Relaxed surfaces of La4PV3O16 (P1)

Miller indices refer to the conventional cell with roughly a = 7.0 Å, b = 7.2 Å, c = 6.7 Å, alpha = 90.0°, beta = 104.5°, gamma = 90.0°. A slab's termination, or an adsorbate's site, needn't be the most stable one. Unless it was free, the lattice is the bulk crystal's, which may come from another functional.

A (1-10) slab (12 La, 48 O, 3 P and 9 V atoms), relaxed in r2SCAN with the first 34 atoms held:
72
Lattice="6.6732 0 0 1.8148 9.9451 0 0 0 31.3784" pbc="T T F"
La 6.517 7.413 12.522
V 3.142 7.591 12.498
O 4.535 3.548 12.764
O 4.068 8.956 12.962
O 2.75 1.797 13.407
O 2.071 7 13.671
La 6.904 3.177 13.757
P 3.611 3.003 13.869
O 6.704 9.126 14.32
O 2.602 4.056 14.387
O 6.599 5.575 14.499
O 0.451 0.964 14.848
O 4.589 2.513 14.964
O 4.577 7.304 15.18
V 7.85 9.739 15.435
La 4.489 9.817 15.361
V 5.653 6.15 15.799
La 2.375 6.086 15.971
O 2.257 8.581 16.018
O 6.959 3.44 16.24
O 4.561 5.019 16.446
O 5.049 0.307 16.747
O 2.529 1.792 16.911
O 6.807 6.782 16.905
V 1.373 2.943 17.442
La 4.749 2.765 17.466
O 4.581 8.845 17.707
O 2.299 4.308 17.906
O 2.796 7.094 18.351
O 6.976 2.352 18.615
La 6.95 8.474 18.701
P 3.657 8.3 18.812
O 4.936 4.478 19.264
O 2.648 9.353 19.33
O 6.464 8.079 7.935
O 4.389 6.599 8.591
La 2.024 7.843 8.937
P 5.414 7.688 8.978
O 6.514 4.066 9.277
O 4.503 8.882 9.424
O 0.098 0.231 9.6
O 2.177 5.633 9.781
O 4.57 2.029 10.174
O 6.283 7.139 10.155
V 1.071 4.437 10.344
La 4.439 4.555 10.399
O 2.2 3.183 10.665
V 5.709 0.908 10.766
La 2.433 0.801 11.033
O 2.049 8.035 11.288
O 6.46 9.723 11.485
O 6.9 4.871 11.787
O 6.815 1.573 11.904
O 4.276 6.412 12.002
O 4.763 0.974 19.436
O 7.131 6.221 19.78
O 4.616 7.818 19.91
La 2.706 5.217 20.248
O 2.871 2.77 20.435
V 6.055 5.064 20.441
La 0.603 1.4 20.894
V 3.944 1.499 20.854
O 7.18 3.927 21.034
O 7.011 8.701 21.111
O 2.805 0.372 21.492
O 5 5.709 21.624
O 5.176 1.908 21.912
O 2.437 6.909 22.003
La 4.717 8.068 22.298
V 8.002 8.199 22.415
O 2.434 9.452 22.757
O 6.787 7.852 23.542

A (110) slab (12 La, 48 O, 3 P and 9 V atoms), relaxed in r2SCAN with the first 34 atoms held:
72
Lattice="6.6732 0 0 -1.7227 9.9085 0 0 0 31.546" pbc="T T F"
O 4.946 3.178 12.073
O 0.714 8.138 12.091
V 3.792 2.034 12.632
La 0.515 2.201 12.707
O 5.309 6.024 12.782
O 4.738 0.699 13.12
O 3.234 7.877 13.562
O 2.701 2.605 13.802
La 0.86 6.465 13.906
V 4.221 6.534 13.988
O 3.075 5.382 14.527
O 0.741 0.487 14.628
O 0.438 4.015 14.607
O 0.951 8.743 15.029
O 5.301 7.04 15.182
O 5.098 2.296 15.364
La 3.32 9.71 15.464
P 0.027 9.81 15.645
V -0.487 3.463 15.939
La 2.888 3.475 16.119
O 2.728 0.962 16.206
O 0.947 6.12 16.401
O 5.115 4.594 16.605
O -0.834 9.27 16.819
O 3.178 7.807 17.035
O 0.668 2.858 17.053
V 2.023 6.662 17.594
O 5.263 0.744 17.744
La 5.419 6.829 17.668
O 2.969 5.327 18.082
O 3.188 2.597 18.524
O 0.932 7.233 18.764
La 0.814 1.185 18.867
V 4.175 1.254 18.95
O 0.525 1.607 7.849
O 4.892 3.203 8.697
V 6.003 1.931 9.003
La 2.594 1.86 9.098
O 4.905 0.643 9.424
O 0.596 5.555 9.706
O 0.591 9.375 9.723
O 2.682 4.104 10.023
O 0.359 2.407 10.285
O 5.089 7.578 10.336
La 5.046 5.091 10.49
P 1.733 5.168 10.641
O 2.717 6.335 10.945
V -0.422 8.706 10.917
La 2.945 8.794 11.154
O 2.713 1.505 11.445
O -1.483 9.84 11.621
O 1.107 4.67 11.972
O 3.048 0.085 19.489
O 5.614 5.191 19.586
O -1.395 8.563 19.604
O 0.866 3.512 19.935
O 5.259 1.761 20.127
La 3.219 4.428 20.417
P -0.064 4.561 20.602
O 3.362 6.814 20.758
La 1.149 8.122 21.103
V 4.489 8.093 21.059
O 0.941 5.594 21.168
O 0.931 0.945 21.297
O 3.401 9.275 21.647
O 5.697 3.933 21.683
O 3.068 2.727 22.142
O -0.949 7.739 22.133
La 5.355 1.623 22.489
V 1.933 1.453 22.592
O 2.982 0.189 22.981
O 0.726 1.84 23.719

A (100) slab (8 La, 32 O, 2 P and 6 V atoms), relaxed in r2SCAN with the first 18 atoms held:
48
Lattice="6.6732 0 0 0.046 7.2456 0 0 0 28.9522" pbc="T T F"
V 1.327 1.198 12.449
La 4.703 1.084 12.588
O 4.89 3.563 12.734
O 2.529 7.239 12.846
La 2.675 4.778 13.023
V 6.035 4.771 13.13
O 0.256 1.566 13.709
O 5.049 6.042 13.74
O 0.442 4.323 14.347
O 2.762 2.817 14.605
O 4.784 1.089 15.287
O 2.766 5.668 15.401
V 3.838 2.396 15.846
La 0.561 2.466 16.015
O 4.992 3.613 16.222
O 0.833 7.147 16.241
La 5.135 6.075 16.381
P 1.842 6.024 16.581
O 4.337 2.63 7.857
O 0.011 1.064 8.545
O 4.616 5.905 8.639
V 5.629 2.363 8.912
O 0.12 3.661 9.113
La 2.408 2.433 9.274
O 2.589 7.229 9.508
La 0.147 6.075 9.619
P 3.596 6.069 9.752
O 2.674 4.827 9.959
O 4.661 2.045 10.308
O 4.425 6.282 11.054
O 0.217 0.658 11.303
O 2.253 2.51 11.801
O 0.464 5.178 11.885
O 2.743 2.035 17.099
O 0.987 4.814 17.059
O 2.802 6.415 17.717
O 5.226 0.759 18.007
O 5.327 5.145 18.625
O 0.592 2.499 18.838
V 6.266 1.159 19.315
La 3.032 1.089 19.354
La 0.986 4.806 19.647
O 0.814 7.205 19.746
O 3.175 3.547 19.831
V 4.399 4.807 20.04
O 3.409 6.138 20.442
O 5.168 1.477 20.508
O 5.713 4.525 21.062

A (010) slab (8 La, 32 O, 2 P and 6 V atoms), relaxed in r2SCAN with the first 22 atoms held:
48
Lattice="6.6732 0 0 -1.7687 6.7855 0 0 0 30.0515" pbc="T T F"
O 4.485 0.121 12.156
La 2.283 1.531 12.502
O 2.207 4.159 12.471
V 5.561 1.362 12.573
O 4.469 2.608 12.953
O 0.21 6.015 13.411
V 1.281 4.756 13.784
O -0.167 0.809 13.882
La 4.657 4.895 13.897
O 0.194 3.539 14.245
O 2.437 5.158 14.986
O 2.51 1.767 15.066
O 4.497 3.245 15.794
La 0.138 1.911 16.137
P 3.519 2.111 16.188
O 4.957 6.056 16.18
O 4.442 0.933 16.548
O 0.359 4.221 17.003
O 2.658 2.602 17.382
La 2.583 5.343 17.447
V -0.73 5.451 17.453
O 0.35 6.669 17.897
O 2.19 1.813 8.06
O 4.393 3.136 8.533
La -0.063 1.95 8.96
P 3.382 2.063 8.991
O 4.868 6.229 9.065
O 4.269 0.798 9.209
O 0.396 4.275 9.46
V -0.717 5.45 10.12
La 2.643 5.275 10.224
O 2.758 2.588 10.327
O 0.39 6.558 10.729
O 0.011 1.773 11.332
O 4.881 4.928 11.358
O -0.031 1.89 18.628
O 4.831 5.027 18.682
O 4.451 0.234 19.285
O 2.174 4.168 19.643
La 2.225 1.585 19.695
V 5.547 1.379 19.872
O 4.44 2.562 20.501
O 0.453 6.165 20.822
O -0.088 0.649 20.976
V 1.486 4.811 21.095
La 4.904 4.904 21.078
O 0.35 3.673 21.61
O 2.823 5.06 22.129
